Relaxed point defects in Nb2O5 (I-4)

Each is one defect in a periodic cell, named by the atoms that it adds and removes. Nearby atoms may have rearranged, and its site needn't be the most stable one. Unless it was free, the lattice is the bulk crystal's, which may come from another functional.

O in place of one Nb atom (Nb29O76, charge -3), loosely relaxed in r2SCAN:
105
Lattice="0 0 -11.4277 7.949 -7.949 -5.7138 -7.949 -7.949 -5.7138" pbc="T T T"
O 2.778 -12.433 -19.056
O 0.172 -11.392 -19.11
O -0.832 -14.05 -19.034
Nb -1.571 -12.374 -18.992
O 2.356 -10.44 -17.173
Nb 4.469 -9.544 -17.155
O 6.138 -8.735 -17.174
O -1.754 -11.882 -17.093
O -4.532 -10.732 -17.102
O -3.492 -8.142 -17.067
Nb -2.83 -9.845 -17.048
O -0.905 -9.207 -16.995
O 2.799 -12.474 -15.283
Nb 1.92 -10.745 -15.266
O 3.945 -9.694 -15.317
O -7.73 -7.827 -15.279
O -0.774 -14.045 -15.186
Nb -1.589 -12.389 -15.164
O 0.193 -11.41 -15.217
O -2.58 -10.34 -15.176
O 1.259 -8.787 -15.184
O -3.957 -6.155 -15.226
O 2.662 -5.455 -15.231
O -1.172 -7.074 -14.998
Nb 0.179 -7.977 -13.938
O 6.055 -8.763 -13.649
Nb 7.753 -8.026 -13.454
O 2.501 -10.453 -13.438
O 3.554 -7.687 -13.411
O 0.96 -6.33 -13.423
O -1.739 -11.886 -13.278
O -4.56 -10.785 -13.345
Nb -2.856 -9.802 -13.264
Nb 4.266 -9.67 -13.303
O -3.554 -8.125 -13.307
O -6.15 -7.124 -13.266
Nb -4.561 -6.29 -13.322
Nb 2.895 -5.997 -13.294
O -2.392 -5.322 -13.338
O 4.542 -4.987 -13.301
O 1.809 -3.86 -13.309
O -0.996 -9.307 -13.248
O 1.11 -8.517 -12.069
O 1.295 -12.451 -12.008
Nb -0.015 -15.826 -11.518
O -0.864 -14.103 -11.488
O 7.862 -7.949 -11.478
O -1.255 -7.051 -11.525
Nb -1.906 -5.09 -11.464
Nb -1.62 -12.362 -11.368
O -2.624 -10.368 -11.383
O 4.249 -9.416 -11.442
O -3.947 -6.164 -11.433
O 2.616 -5.553 -11.394
O -0.18 -4.475 -11.439
Nb 1.604 -3.455 -11.396
O -2.782 -3.405 -11.39
O 0.743 -1.854 -11.352
O 2.491 -12.57 -11.204
O 0.321 -11.803 -11.205
Nb 0.079 -8 -10.648
O -0.83 -9.333 -9.658
Nb 4.36 -9.727 -9.562
Nb 7.785 -8.01 -9.599
O -6.108 -7.183 -9.621
O 0.971 -6.762 -9.58
O -1.824 -11.886 -9.49
O -4.516 -10.651 -9.502
O 2.417 -10.286 -9.508
O -3.419 -8.084 -9.472
Nb -4.528 -6.323 -9.542
Nb 2.872 -6.069 -9.474
O -2.35 -5.411 -9.534
O 4.557 -5.093 -9.474
O 1.747 -4.003 -9.504
Nb -2.753 -9.779 -9.448
O 3.592 -7.716 -9.429
O 6.076 -8.764 -9.342
Nb 1.904 -10.698 -7.736
O -7.744 -7.967 -7.662
Nb -1.901 -5.138 -7.656
O -2.49 -10.244 -7.566
O 3.956 -9.747 -7.585
O 1.241 -8.777 -7.588
O -1.281 -7.082 -7.643
O -3.995 -6.098 -7.609
O 2.499 -5.579 -7.589
O -0.195 -4.495 -7.611
Nb 1.619 -3.478 -7.608
O -2.775 -3.418 -7.555
O 0.741 -1.856 -7.622
Nb -0.014 -7.913 -6.555
O -6.033 -7.224 -5.806
O 4.575 -5.217 -5.754
O 3.479 -7.744 -5.714
Nb -4.455 -6.334 -5.694
Nb 2.835 -6.032 -5.667
O -2.341 -5.483 -5.7
O 1.795 -3.972 -5.703
O 0.882 -6.607 -5.578
O -2.816 -3.466 -3.874
O 0.77 -1.842 -3.893
Nb -1.802 -5.237 -3.808
O -0.177 -4.425 -3.803
Nb 1.686 -3.432 -3.795

O in place of one Nb atom (Nb29O76, charge -5), loosely relaxed in r2SCAN:
105
Lattice="0 0 -11.4277 7.949 -7.949 -5.7138 -7.949 -7.949 -5.7138" pbc="T T T"
O 0.123 -11.483 -19.083
Nb 1.82 -10.784 -19.076
O -0.896 -14.121 -19.025
Nb -1.778 -12.487 -18.983
O 2.787 -12.467 -19.021
O 2.379 -10.5 -17.164
Nb 4.54 -9.604 -17.151
O -1.777 -11.941 -17.079
Nb -2.816 -9.818 -17.06
O -0.892 -9.291 -17.069
O 6.163 -8.719 -17.123
O -3.472 -8.169 -17.124
O -4.522 -10.789 -16.995
O 2.823 -12.516 -15.279
Nb 1.927 -10.828 -15.262
O 3.975 -9.811 -15.311
O 1.181 -8.877 -15.343
O -0.873 -14.128 -15.171
Nb -1.616 -12.438 -15.18
O 0.206 -11.527 -15.234
O -2.48 -10.294 -15.158
O -7.79 -7.94 -15.208
O -1.261 -7.114 -15.224
O -3.977 -6.192 -15.213
O 2.86 -5.462 -15.205
Nb 0.12 -7.925 -14.179
O 0.86 -6.158 -13.996
O 3.658 -7.737 -13.595
O 2.427 -10.427 -13.456
O 6.088 -8.877 -13.476
O -4.527 -10.81 -13.393
O -2.332 -5.414 -13.361
O -1.72 -11.87 -13.311
Nb -2.825 -9.837 -13.265
Nb 4.234 -9.711 -13.297
O -3.564 -8.177 -13.299
Nb 7.747 -8.053 -13.341
O -6.152 -7.144 -13.293
Nb -4.549 -6.329 -13.345
O 1.826 -3.92 -13.283
Nb 2.671 -6.233 -13.245
O -0.944 -9.098 -13.093
O 4.437 -5.184 -13.147
O 1.344 -7.866 -12.453
Nb -1.856 -5.188 -11.474
O -0.147 -4.539 -11.47
O -0.686 -14.032 -11.379
O 2.715 -12.492 -11.449
Nb -1.522 -12.356 -11.371
O -2.655 -10.376 -11.387
O 0.803 -10.147 -11.44
O 4.086 -9.41 -11.431
O -7.928 -7.961 -11.417
O -1.244 -7.09 -11.405
O -3.937 -6.197 -11.441
O 2.527 -5.627 -11.385
Nb 1.653 -3.51 -11.37
O -2.708 -3.45 -11.426
O 0.766 -1.904 -11.349
O 0.021 -11.265 -11.246
Nb 0.152 -8.271 -10.914
O 1.106 -7.167 -9.761
Nb 4.255 -9.755 -9.553
O -0.9 -9.279 -9.609
O -1.968 -11.995 -9.458
O -4.557 -10.658 -9.515
Nb -2.729 -9.819 -9.453
O -3.45 -8.142 -9.505
Nb 7.762 -8.093 -9.521
O -6.121 -7.196 -9.542
Nb -4.512 -6.392 -9.542
O -2.326 -5.404 -9.537
O 4.493 -5.102 -9.487
O 1.702 -4.109 -9.48
O 2.386 -10.351 -9.415
O 6.095 -8.905 -9.413
O 3.714 -7.725 -9.352
Nb 2.85 -6.137 -9.442
O -3.929 -6.188 -7.666
Nb -1.9 -5.168 -7.672
O -2.576 -10.342 -7.563
O 4.009 -9.742 -7.562
O -7.822 -7.971 -7.614
O -1.156 -7.05 -7.587
O 2.44 -5.67 -7.589
O -0.218 -4.448 -7.59
Nb 1.642 -3.522 -7.582
O 0.807 -1.886 -7.567
O 1.285 -8.806 -7.508
O -2.834 -3.46 -7.529
Nb 0.063 -7.917 -6.474
O 4.626 -5.16 -5.905
Nb -7.863 -7.913 -5.711
O -6.049 -7.245 -5.737
Nb -4.517 -6.128 -5.727
O -2.388 -5.474 -5.729
O 1.845 -4.012 -5.693
O 3.564 -7.761 -5.634
Nb 2.957 -6.04 -5.615
O 0.985 -6.615 -5.51
Nb -1.86 -5.202 -3.854
O -0.266 -4.352 -3.937
O -2.906 -3.502 -3.875
Nb 1.711 -3.498 -3.761
O 0.799 -1.889 -3.805

O in place of one Nb atom (Nb29O76, charge +2, atomic moments summing to 2.6 μB), loosely relaxed in r2SCAN:
105
Lattice="0 0 -11.4277 7.949 -7.949 -5.7138 -7.949 -7.949 -5.7138" pbc="T T T"
O 2.787 -12.396 -19.326
O -0.848 -14.057 -19.032
Nb -1.567 -12.384 -19.031
O 0.18 -11.452 -18.938
Nb 1.91 -10.782 -18.847
O 6.089 -8.686 -17.209
O -3.427 -8.146 -17.151
O -1.818 -11.879 -17.085
O -4.525 -10.694 -17.089
O 2.299 -10.558 -17.06
Nb -2.803 -9.898 -17.067
Nb 4.426 -9.471 -17.115
O -0.872 -9.185 -17.138
O 3.946 -9.706 -15.285
O 1.264 -8.806 -15.317
O -7.699 -7.768 -15.314
O -3.942 -6.168 -15.268
O -0.798 -14.042 -15.24
Nb -1.609 -12.401 -15.169
O -1.221 -6.98 -15.166
O 2.332 -5.666 -15.178
O 2.778 -12.437 -15.149
O -2.394 -10.203 -15.145
O 0.175 -11.389 -15.014
Nb 1.902 -10.73 -15.012
Nb 0.022 -7.973 -14.243
O 6.099 -8.76 -13.73
Nb 7.803 -7.997 -13.524
O -4.541 -10.721 -13.381
Nb -4.54 -6.294 -13.369
O -2.348 -5.328 -13.363
O 4.511 -5.034 -13.397
O 2.472 -10.273 -13.266
Nb -2.894 -9.825 -13.251
O -3.468 -8.088 -13.282
O 3.591 -7.676 -13.343
Nb 2.909 -5.993 -13.281
O 1.755 -3.996 -13.306
O -1.778 -11.857 -13.242
Nb 4.391 -9.586 -13.225
O -6.13 -7.113 -13.231
O -0.764 -9.103 -12.917
O 0.943 -7.019 -12.887
O 1.316 -12.423 -11.856
Nb -0.016 -15.869 -11.572
O -0.923 -14.098 -11.493
O 7.766 -7.996 -11.486
O -4.015 -5.977 -11.482
Nb -1.947 -4.963 -11.492
O -2.85 -3.319 -11.515
Nb -1.8 -12.474 -11.388
O -2.638 -10.369 -11.39
O 4.496 -9.347 -11.352
O 2.66 -5.481 -11.404
O -0.182 -4.464 -11.431
Nb 1.597 -3.464 -11.406
O 0.726 -1.85 -11.417
O -1.531 -6.958 -11.324
O 2.493 -12.496 -11.184
O 0.385 -11.806 -11.098
Nb -0.087 -7.99 -11.058
O 1.672 -9.736 -10.898
O 2.314 -10.181 -9.955
O 1.056 -6.998 -9.97
O -0.86 -9.192 -9.847
O -6.056 -7.109 -9.761
Nb -7.838 -7.894 -9.673
Nb -4.435 -6.231 -9.577
O -2.443 -5.258 -9.552
O -1.736 -11.873 -9.506
O -4.477 -10.773 -9.469
Nb -2.784 -9.771 -9.471
O -3.49 -8.091 -9.507
Nb 2.846 -6.066 -9.498
O 1.749 -4.018 -9.513
Nb 4.701 -9.467 -9.428
O 3.652 -7.706 -9.421
O 4.521 -5.068 -9.418
O 6.328 -8.79 -9.075
O 1.246 -8.933 -7.831
O -1.316 -7.043 -7.805
O 3.82 -9.763 -7.65
O -7.636 -7.795 -7.657
Nb -1.916 -5.097 -7.663
O -2.448 -10.24 -7.599
O -3.992 -6.089 -7.621
O 2.414 -5.625 -7.63
O -0.203 -4.442 -7.63
Nb 1.58 -3.476 -7.616
O 0.779 -1.834 -7.639
O -2.828 -3.39 -7.536
Nb -0.045 -7.986 -6.837
O 3.358 -7.761 -5.784
O -6.036 -7.18 -5.756
O 0.767 -6.679 -5.768
Nb -4.387 -6.459 -5.729
Nb 2.643 -6.078 -5.674
O -2.365 -5.423 -5.744
O 1.807 -3.985 -5.708
O 4.41 -5.187 -5.635
Nb -1.892 -5.047 -3.852
O -2.91 -3.397 -3.861
O -0.217 -4.334 -3.832
Nb 1.678 -3.439 -3.786
O 0.889 -1.788 -3.843

O in place of one Nb atom (Nb29O76, charge -2, atomic moments summing to 0.9 μB), loosely relaxed in r2SCAN:
105
Lattice="0 0 -11.4277 7.949 -7.949 -5.7138 -7.949 -7.949 -5.7138" pbc="T T T"
O 2.771 -12.426 -19.065
O 0.17 -11.38 -19.082
O -0.821 -14.058 -19.037
Nb -1.557 -12.385 -19.026
O 2.368 -10.425 -17.171
O 6.101 -8.672 -17.174
O -1.787 -11.883 -17.106
O -4.554 -10.709 -17.105
Nb -2.831 -9.911 -17.065
Nb 4.456 -9.575 -17.149
O -3.464 -8.149 -17.118
O -0.918 -9.224 -17.005
O 2.779 -12.483 -15.307
Nb 1.915 -10.75 -15.265
O 3.933 -9.704 -15.308
O -7.727 -7.836 -15.275
O -3.98 -6.153 -15.251
O -0.763 -14.046 -15.212
Nb -1.582 -12.401 -15.181
O 0.183 -11.397 -15.234
O -2.585 -10.347 -15.184
O 1.258 -8.78 -15.187
O 2.66 -5.468 -15.234
O -1.177 -7.074 -14.996
Nb 0.176 -7.974 -13.939
O 6.048 -8.775 -13.651
O 2.485 -10.483 -13.43
Nb 7.744 -8.043 -13.446
O 3.55 -7.697 -13.407
O 0.974 -6.336 -13.422
O -1.682 -11.896 -13.277
O -4.543 -10.796 -13.331
Nb -2.848 -9.789 -13.274
Nb 4.255 -9.671 -13.299
O -0.982 -9.327 -13.264
O -3.547 -8.115 -13.325
O -6.156 -7.122 -13.254
Nb -4.572 -6.287 -13.338
Nb 2.909 -5.998 -13.285
O -2.397 -5.319 -13.345
O 4.553 -4.995 -13.328
O 1.832 -3.873 -13.305
O 1.121 -8.536 -12.05
O 1.353 -12.361 -11.861
O 7.836 -7.967 -11.47
O -1.246 -7.062 -11.534
Nb -1.905 -5.12 -11.474
O -0.806 -14.051 -11.436
Nb -1.735 -12.435 -11.404
O -2.601 -10.363 -11.396
O 4.235 -9.431 -11.437
O -3.942 -6.161 -11.449
O 2.635 -5.539 -11.389
O -0.171 -4.5 -11.448
Nb 1.585 -3.479 -11.393
O -2.745 -3.391 -11.396
O 0.722 -1.861 -11.37
O 2.548 -12.472 -11.173
O 0.458 -11.666 -11.135
Nb 0.092 -8 -10.638
O -0.813 -9.341 -9.653
Nb 4.361 -9.731 -9.556
Nb 7.783 -8.024 -9.591
O -6.104 -7.199 -9.642
O 0.975 -6.744 -9.582
Nb -4.532 -6.329 -9.565
O -1.777 -11.903 -9.52
O -4.502 -10.658 -9.52
O 2.409 -10.262 -9.499
Nb -2.74 -9.778 -9.469
O -3.409 -8.083 -9.476
Nb 2.879 -6.068 -9.465
O -2.356 -5.408 -9.546
O 1.758 -3.994 -9.505
O 3.597 -7.713 -9.436
O 4.562 -5.086 -9.437
O 6.077 -8.771 -9.314
Nb 1.905 -10.692 -7.728
O -1.313 -7.092 -7.663
Nb -1.899 -5.125 -7.668
O -2.487 -10.262 -7.585
O 3.947 -9.735 -7.582
O 1.227 -8.762 -7.583
O -7.747 -7.905 -7.643
O -4.022 -6.074 -7.611
O 2.487 -5.59 -7.578
O -0.187 -4.505 -7.626
Nb 1.634 -3.477 -7.598
O -2.776 -3.416 -7.564
O 0.752 -1.857 -7.613
Nb -0.06 -7.925 -6.575
Nb 7.907 -7.927 -5.789
O -6.052 -7.176 -5.78
O 4.517 -5.179 -5.774
O 3.46 -7.737 -5.691
Nb -4.407 -6.437 -5.719
Nb 2.728 -6.076 -5.655
O -2.335 -5.483 -5.711
O 1.779 -3.973 -5.695
O 0.823 -6.599 -5.576
O -2.826 -3.473 -3.872
Nb -1.798 -5.231 -3.817
O -0.174 -4.419 -3.802
Nb 1.701 -3.429 -3.787
O 0.78 -1.838 -3.847

O in place of one Nb atom (Nb29O76, charge -4, atomic moments summing to 0.8 μB), loosely relaxed in r2SCAN:
105
Lattice="0 0 -11.4277 7.949 -7.949 -5.7138 -7.949 -7.949 -5.7138" pbc="T T T"
O 2.784 -12.456 -19.052
O 0.124 -11.465 -19.099
Nb 1.828 -10.777 -19.088
O -0.889 -14.114 -19.024
Nb -1.755 -12.479 -18.99
O 2.38 -10.495 -17.175
Nb 4.532 -9.583 -17.163
O -1.783 -11.952 -17.084
Nb -2.843 -9.822 -17.064
O -0.903 -9.316 -17.08
O 6.14 -8.685 -17.142
O -3.479 -8.168 -17.13
O -4.533 -10.79 -16.988
O 2.812 -12.522 -15.29
Nb 1.937 -10.83 -15.277
O 3.984 -9.824 -15.319
O 1.174 -8.873 -15.34
O -0.87 -14.119 -15.189
Nb -1.593 -12.427 -15.192
O 0.203 -11.509 -15.234
O -2.47 -10.285 -15.154
O -7.796 -7.926 -15.213
O -1.258 -7.133 -15.176
O -3.966 -6.194 -15.215
O 2.846 -5.463 -15.215
Nb 0.121 -7.957 -14.144
O 0.894 -6.206 -13.957
O 3.661 -7.736 -13.609
O 2.427 -10.424 -13.468
O 6.088 -8.877 -13.48
O -4.515 -10.807 -13.377
O -2.33 -5.412 -13.353
O -1.669 -11.861 -13.289
Nb -2.814 -9.825 -13.268
Nb 4.247 -9.721 -13.306
O -3.537 -8.162 -13.291
Nb 7.75 -8.056 -13.346
O -6.147 -7.14 -13.295
Nb -4.546 -6.323 -13.347
O 1.839 -3.932 -13.279
Nb 2.708 -6.223 -13.235
O 4.451 -5.161 -13.185
O -0.911 -9.155 -13.047
O 1.346 -7.942 -12.394
Nb -1.872 -5.157 -11.473
O -0.137 -4.557 -11.468
O -0.736 -14.032 -11.367
O 2.751 -12.456 -11.433
Nb -1.677 -12.435 -11.401
O -2.65 -10.389 -11.387
O 0.861 -10.269 -11.415
O 4.071 -9.42 -11.442
O -7.929 -7.946 -11.42
O -1.233 -7.087 -11.407
O -3.931 -6.179 -11.444
O 2.559 -5.628 -11.374
Nb 1.637 -3.513 -11.372
O -2.692 -3.427 -11.444
O 0.749 -1.901 -11.367
O 0.125 -11.341 -11.268
Nb 0.154 -8.202 -10.868
O 1.068 -7.098 -9.714
Nb 4.27 -9.763 -9.566
O -0.859 -9.314 -9.621
O -1.921 -11.989 -9.491
O -4.542 -10.65 -9.507
Nb -2.712 -9.812 -9.459
O -3.412 -8.128 -9.52
Nb 7.763 -8.093 -9.529
O -6.112 -7.208 -9.546
Nb -4.509 -6.395 -9.543
O -2.324 -5.394 -9.542
O 1.71 -4.095 -9.48
O 2.359 -10.295 -9.437
O 6.089 -8.902 -9.425
O 3.703 -7.717 -9.367
Nb 2.877 -6.113 -9.427
O 4.504 -5.069 -9.426
O -3.934 -6.176 -7.666
Nb -1.892 -5.173 -7.673
O -2.571 -10.339 -7.572
O 3.993 -9.745 -7.577
O -7.84 -7.929 -7.621
O -1.194 -7.081 -7.618
O 2.421 -5.668 -7.577
O -0.207 -4.468 -7.589
Nb 1.652 -3.514 -7.579
O 0.808 -1.882 -7.572
O 1.271 -8.793 -7.499
O -2.83 -3.469 -7.525
Nb 0.013 -7.937 -6.49
O 4.564 -5.19 -5.929
Nb -7.852 -7.917 -5.718
O -6.067 -7.199 -5.743
Nb -4.508 -6.105 -5.725
O -2.365 -5.49 -5.726
O 1.836 -4.002 -5.684
O 3.504 -7.771 -5.625
Nb 2.828 -6.082 -5.602
O 0.911 -6.602 -5.505
O -0.253 -4.36 -3.913
O -2.909 -3.514 -3.875
Nb -1.848 -5.213 -3.846
Nb 1.725 -3.479 -3.755
O 0.801 -1.878 -3.787

Nb in place of one O atom (Nb31O74, charge +1), loosely relaxed in r2SCAN:
105
Lattice="0 0 -11.4277 7.949 -7.949 -5.7138 -7.949 -7.949 -5.7138" pbc="T T T"
O 2.762 -12.509 -19.068
O 0.146 -11.449 -19.121
Nb 1.808 -10.686 -19.075
O -0.788 -14.06 -19.048
Nb -1.645 -12.43 -19.014
O 2.377 -10.487 -17.185
Nb 4.432 -9.604 -17.195
O -0.825 -9.218 -17.237
O 6.089 -8.743 -17.169
O -3.427 -8.155 -17.224
O 0.087 -15.799 -17.145
O -1.767 -11.894 -17.11
O -4.512 -10.725 -17.076
Nb -2.773 -9.874 -17.1
O 2.845 -12.463 -15.303
Nb 1.891 -10.827 -15.301
O 3.971 -9.737 -15.277
O 1.324 -8.853 -15.288
O -1.226 -7.11 -15.339
O -3.944 -6.244 -15.274
O -0.92 -14.107 -15.214
Nb -1.624 -12.432 -15.196
O 0.19 -11.494 -15.239
O -2.45 -10.255 -15.198
O -7.81 -7.9 -15.239
O 2.491 -5.627 -15.19
Nb 0.044 -8.003 -14.277
O 2.373 -10.505 -13.395
Nb 4.423 -9.578 -13.37
O 6.088 -8.742 -13.371
O -2.364 -5.433 -13.4
O 0.099 -15.772 -13.33
O -1.789 -11.916 -13.289
O -4.503 -10.72 -13.302
Nb -2.767 -9.879 -13.265
O -3.398 -8.152 -13.275
Nb 7.894 -7.969 -13.34
O 3.463 -7.767 -13.323
O -6.069 -7.211 -13.334
Nb -4.434 -6.449 -13.304
Nb 2.809 -6.064 -13.267
O 4.508 -5.166 -13.27
O 1.804 -3.998 -13.292
O -0.81 -9.274 -13.223
O 0.88 -6.716 -13.233
O -2.835 -3.421 -11.555
O 2.722 -12.502 -11.474
Nb 1.788 -10.683 -11.524
O 3.884 -9.672 -11.459
Nb -1.871 -5.106 -11.484
O -0.782 -14.053 -11.359
Nb -1.658 -12.437 -11.368
O -2.498 -10.315 -11.366
O -1.277 -7.046 -11.438
O -3.933 -6.161 -11.449
O 2.471 -5.561 -11.372
O -0.186 -4.426 -11.442
Nb 1.648 -3.455 -11.394
O 0.768 -1.842 -11.445
O 0.131 -11.421 -11.344
O 1.347 -8.803 -11.232
Nb -0.033 -7.884 -10.347
Nb 3.293 -12.082 -9.565
Nb 4.359 -9.451 -9.568
O -6.126 -7.131 -9.554
Nb -4.504 -6.352 -9.563
O -2.34 -5.32 -9.571
O -1.837 -11.913 -9.48
O -4.518 -10.789 -9.501
Nb -2.863 -9.852 -9.466
O 6.193 -8.922 -9.539
O -3.52 -8.144 -9.528
Nb 7.869 -8.017 -9.534
O 3.573 -7.633 -9.528
Nb 2.817 -5.954 -9.46
O 4.475 -5.009 -9.514
O 1.768 -3.943 -9.479
O -0.938 -9.15 -9.331
O 0.846 -6.594 -9.342
O 1.322 -8.822 -7.939
O 3.885 -9.659 -7.664
O -1.388 -7.013 -7.679
O -3.975 -6.131 -7.676
Nb -1.888 -5.066 -7.677
O -2.573 -10.367 -7.578
O 2.558 -5.517 -7.563
O -0.188 -4.423 -7.595
Nb 1.65 -3.455 -7.554
O -2.859 -3.404 -7.576
O 0.771 -1.841 -7.548
Nb -0.004 -7.945 -6.871
O 0.877 -6.725 -5.792
Nb -4.443 -6.445 -5.82
Nb 7.889 -7.97 -5.732
O 3.48 -7.766 -5.717
O -6.075 -7.205 -5.739
Nb 2.804 -6.079 -5.655
O -2.402 -5.388 -5.741
O 4.506 -5.152 -5.674
O 1.785 -3.997 -5.67
Nb -1.815 -5.235 -3.873
O -0.17 -4.452 -3.807
Nb 1.622 -3.495 -3.762
O -2.781 -3.412 -3.841
O 0.84 -1.842 -3.764

Nb in place of one O atom (Nb31O74, charge +3), loosely relaxed in r2SCAN:
105
Lattice="0 0 -11.4277 7.949 -7.949 -5.7138 -7.949 -7.949 -5.7138" pbc="T T T"
O 0.156 -11.421 -19.053
Nb 1.85 -10.796 -19.106
O -0.721 -14.024 -19.017
O 2.781 -12.498 -19.004
Nb -1.632 -12.433 -19.01
O 2.283 -10.466 -17.166
Nb 4.425 -9.594 -17.179
O -1.779 -11.904 -17.088
O -4.468 -10.759 -17.12
Nb -2.771 -9.902 -17.073
O 6.084 -8.854 -17.09
Nb 7.865 -7.923 -17.073
O -0.817 -9.23 -17.026
O 2.882 -12.473 -15.387
Nb 1.903 -10.823 -15.28
O 3.881 -9.696 -15.289
O -1.314 -7.018 -15.299
O -4.06 -6.143 -15.282
Nb -1.629 -12.43 -15.161
O 0.209 -11.483 -15.173
O -2.495 -10.301 -15.178
O 2.483 -5.576 -15.198
O -0.802 -14.072 -15.139
O 1.381 -8.911 -15.057
Nb 0.004 -7.939 -14.28
Nb 4.492 -9.42 -13.465
O 6.084 -8.595 -13.373
O -3.452 -8.096 -13.379
O 3.442 -7.727 -13.38
O -2.435 -5.263 -13.399
O -1.823 -11.893 -13.281
O -4.502 -10.736 -13.307
Nb -2.813 -9.802 -13.257
Nb -7.9 -7.926 -13.252
O -6.083 -7.196 -13.268
Nb -4.473 -6.304 -13.33
Nb 2.805 -6.002 -13.293
O 4.526 -5.143 -13.307
O 1.802 -3.967 -13.298
O 2.616 -10.912 -13.241
O -0.869 -9.194 -13.231
O 0.843 -6.659 -13.241
O 1.314 -8.836 -11.651
O -1.342 -6.995 -11.598
O 0.191 -11.726 -11.454
O 3.945 -9.726 -11.523
Nb -1.879 -5.054 -11.475
O -1.012 -14.147 -11.37
Nb -1.736 -12.439 -11.371
Nb 1.696 -10.722 -11.441
O -2.547 -10.28 -11.37
O 7.796 -8.011 -11.366
O -3.958 -6.244 -11.422
O 2.533 -5.56 -11.393
O -0.204 -4.359 -11.416
O -2.938 -3.469 -11.398
Nb 1.652 -3.426 -11.387
O 0.903 -1.769 -11.373
Nb -0.008 -7.885 -10.661
O 2.33 -10.612 -9.599
O -0.838 -9.174 -9.615
O 3.47 -7.787 -9.6
O 0.869 -6.683 -9.564
O -2.335 -5.494 -9.582
O -1.79 -11.887 -9.486
O -4.471 -10.729 -9.49
Nb 4.444 -9.482 -9.536
O 6.112 -8.842 -9.472
Nb -4.417 -6.287 -9.531
Nb 2.813 -6.029 -9.49
O 4.518 -5.166 -9.484
O 1.821 -3.993 -9.493
O -0.021 -0.1 -9.473
Nb -2.774 -9.785 -9.431
Nb -7.87 -7.925 -9.447
O -6.081 -7.126 -9.441
O -3.473 -8.09 -9.281
O -2.567 -3.307 -7.87
O 3.989 -9.856 -7.694
O 1.344 -8.851 -7.716
O -1.268 -7.111 -7.694
Nb -1.739 -5.192 -7.745
O -2.429 -10.308 -7.578
O 2.491 -5.62 -7.588
O -0.08 -4.517 -7.619
Nb 1.674 -3.447 -7.571
O -4.035 -5.738 -7.523
O 0.764 -1.858 -7.532
Nb 0.034 -8.007 -6.691
Nb -3.701 -3.872 -6.212
O -3.421 -8.156 -5.881
O 3.496 -7.769 -5.797
O -6.276 -6.951 -5.768
O -2.33 -5.45 -5.783
Nb -4.497 -6.551 -5.688
Nb 2.773 -6.088 -5.678
O 4.42 -5.087 -5.664
O 1.775 -4.01 -5.679
O 0.864 -6.758 -5.585
O -2.957 -3.493 -4.319
Nb -1.83 -5.144 -3.811
Nb 1.705 -3.442 -3.784
O 0.862 -1.814 -3.823
O -0.219 -4.356 -3.74
O -0.118 -0.16 -1.865

Nb in place of one O atom (Nb31O74, charge +5), loosely relaxed in r2SCAN:
105
Lattice="0 0 -11.4277 7.949 -7.949 -5.7138 -7.949 -7.949 -5.7138" pbc="T T T"
O -0.807 -14.145 -19.09
O 0.205 -11.557 -19.063
Nb 1.855 -10.813 -19.127
Nb -1.639 -12.493 -18.976
O 2.876 -12.481 -19.027
O 6.184 -8.91 -17.335
O -4.406 -10.968 -17.168
O 2.353 -10.442 -17.192
Nb 4.33 -9.626 -17.192
Nb 7.78 -8.002 -17.171
O -1.752 -11.901 -17.075
O -0.991 -9.083 -17.067
Nb -2.771 -9.937 -17.032
O 2.691 -12.494 -15.407
O -7.636 -8.007 -15.375
Nb 1.807 -10.677 -15.269
O 3.921 -9.72 -15.261
O 1.273 -8.795 -15.315
O -1.321 -7.008 -15.339
O 0.15 -11.397 -15.234
O -2.53 -10.308 -15.167
O -3.975 -6.372 -15.195
O 2.51 -5.6 -15.191
O -0.739 -14.079 -15.113
Nb -1.635 -12.445 -15.137
Nb -0.041 -7.903 -14.316
O 6.14 -8.775 -13.514
O 2.359 -10.58 -13.36
Nb 4.469 -9.575 -13.375
O -2.318 -5.313 -13.373
O -1.762 -11.919 -13.261
O -4.48 -10.758 -13.322
O -0.865 -9.192 -13.254
O 3.463 -7.788 -13.297
O 0.86 -6.672 -13.281
Nb -4.495 -6.326 -13.317
Nb 2.809 -6.084 -13.264
O 1.737 -4.038 -13.291
Nb -2.778 -9.809 -13.198
O -3.468 -8.145 -13.236
O -6.135 -7.146 -13.249
O 4.511 -5.172 -13.248
O 1.368 -1.498 -11.806
Nb 1.817 -10.757 -11.47
O 3.991 -9.721 -11.461
O -1.166 -6.893 -11.484
O -3.825 -6.267 -11.469
Nb -1.831 -5.021 -11.49
O -0.753 -14.106 -11.392
Nb -1.656 -12.435 -11.352
O 0.126 -11.393 -11.382
O 1.298 -8.855 -11.442
O 7.886 -7.99 -11.428
O 2.439 -5.556 -11.363
O -0.243 -4.108 -11.4
O -2.93 -3.437 -11.389
Nb 1.704 -3.427 -11.412
O 2.5 -12.683 -11.311
O -2.561 -10.33 -11.322
Nb 0.03 -7.883 -10.466
Nb -4.48 -6.178 -9.676
O 2.4 -10.531 -9.58
Nb 4.466 -9.585 -9.562
Nb 7.918 -7.955 -9.612
O -5.994 -7.354 -9.613
O -1.812 -11.923 -9.452
O -1.025 -9.061 -9.487
O 3.521 -7.751 -9.548
Nb 2.835 -6.064 -9.472
O -2.438 -5.413 -9.543
O 4.541 -5.136 -9.514
O 1.765 -3.874 -9.523
O -4.522 -10.838 -9.428
Nb -2.821 -9.901 -9.371
O 0.89 -6.671 -9.354
O 6.171 -8.786 -9.318
O -3.785 -8.327 -8.926
O 3.931 -9.74 -7.667
O 1.188 -8.919 -7.739
O -1.395 -7.002 -7.655
O -4.379 -6.277 -7.67
Nb -1.828 -5.052 -7.707
Nb 0.022 -0.056 -7.708
O 2.566 -5.528 -7.585
O -0.163 -4.407 -7.64
Nb 1.722 -3.463 -7.571
O -2.883 -3.449 -7.622
O 0.814 -1.829 -7.552
O -2.433 -10.404 -7.54
Nb -5.367 -8.09 -7.492
O -7.265 -7.533 -7.511
Nb -0.04 -7.914 -6.758
O -3.89 -8.369 -6.027
O -2.543 -5.453 -5.814
O 3.569 -7.739 -5.708
O 0.901 -6.682 -5.744
Nb 2.816 -6.064 -5.654
O 4.536 -5.146 -5.676
O 1.797 -3.964 -5.665
Nb -4.388 -6.218 -5.638
O -0.219 -4.395 -3.891
O -2.879 -3.445 -3.92
Nb -1.881 -5.089 -3.84
Nb 1.63 -3.487 -3.749
O 0.859 -1.791 -3.506
